Relaxed point defects in Hf2NZn2 (P-1)

Each is one defect in a periodic cell, named by the atoms that it adds and removes. Nearby atoms may have rearranged, and its site needn't be the most stable one. Unless it was free, the lattice is the bulk crystal's, which may come from another functional.

One interstitial He atom (HeHf24N12Zn24), relaxed in r2SCAN with the lattice free:
61
Lattice="0.9538 -4.7805 8.8634 4.551 -4.7735 -8.8691 11.0095 0.0041 0.0076" pbc="T T T"
Zn 13.831 -5.131 -7.871
Hf 12.888 -3.159 -5.813
Hf 7.375 -3.164 -5.723
Hf 7.339 -6.364 -5.577
Hf 12.847 -6.355 -5.578
Hf 4.612 -4.803 -5.638
Hf 10.131 -4.777 -5.641
N 9.238 -6.376 -4.399
N 14.74 -6.375 -4.388
N 6.438 -4.783 -4.376
N 11.95 -4.77 -4.388
N 3.634 -3.18 -4.383
N 9.145 -3.164 -4.38
Hf 8.275 -4.764 -3.166
Hf 5.525 -3.196 -3.215
Hf 11.043 -3.175 -3.221
Hf 13.766 -4.761 -3.129
Hf 5.508 -6.39 -2.963
Hf 11.002 -6.38 -2.969
Hf 2.755 -1.589 -2.95
Hf 8.258 -1.591 -2.943
Zn 15.267 -8.316 -0.971
Zn 9.971 -4.308 -0.964
Zn 5.092 -1.697 -0.968
Zn 9.85 -8.382 -0.946
Zn 13.224 -6.516 -0.928
Zn 7.858 -6.399 -0.941
Zn 4.541 -4.391 -0.922
Zn 7.108 -3.481 -0.908
Zn 12.56 -3.42 -0.907
Zn 10.52 -1.65 -0.918
Zn 5.763 -7.9 0.99
Zn 11.549 -7.836 0.976
Zn 3.936 -5.992 0.987
Zn 9.619 -5.857 0.981
Zn 6.553 -5.21 0.972
Zn 12.203 -5.178 1.004
Zn 3.255 -3.163 0.997
Zn 8.88 -3.033 0.986
Zn 6.76 -1.365 0.981
Zn 1.29 -1.283 0.97
Zn 4.006 -0.611 1.007
He 8.278 -7.976 1.209
Hf 5.555 -3.165 3.04
Hf 11.074 -3.18 3.034
Hf 8.303 -4.789 3.205
Hf 5.54 -6.371 3.283
Hf 11.049 -6.368 3.281
Hf 2.814 -4.79 3.26
N 7.444 -6.385 4.48
N 12.948 -6.377 4.483
N 4.637 -4.773 4.468
N 10.13 -4.774 4.457
N 1.838 -3.171 4.464
N 7.333 -3.168 4.456
Hf 9.223 -3.189 5.631
Hf 6.468 -4.767 5.671
Hf 11.958 -4.76 5.681
Hf 3.733 -3.186 5.679
Zn 8.152 -4.398 7.934
Zn 2.549 -4.32 7.913
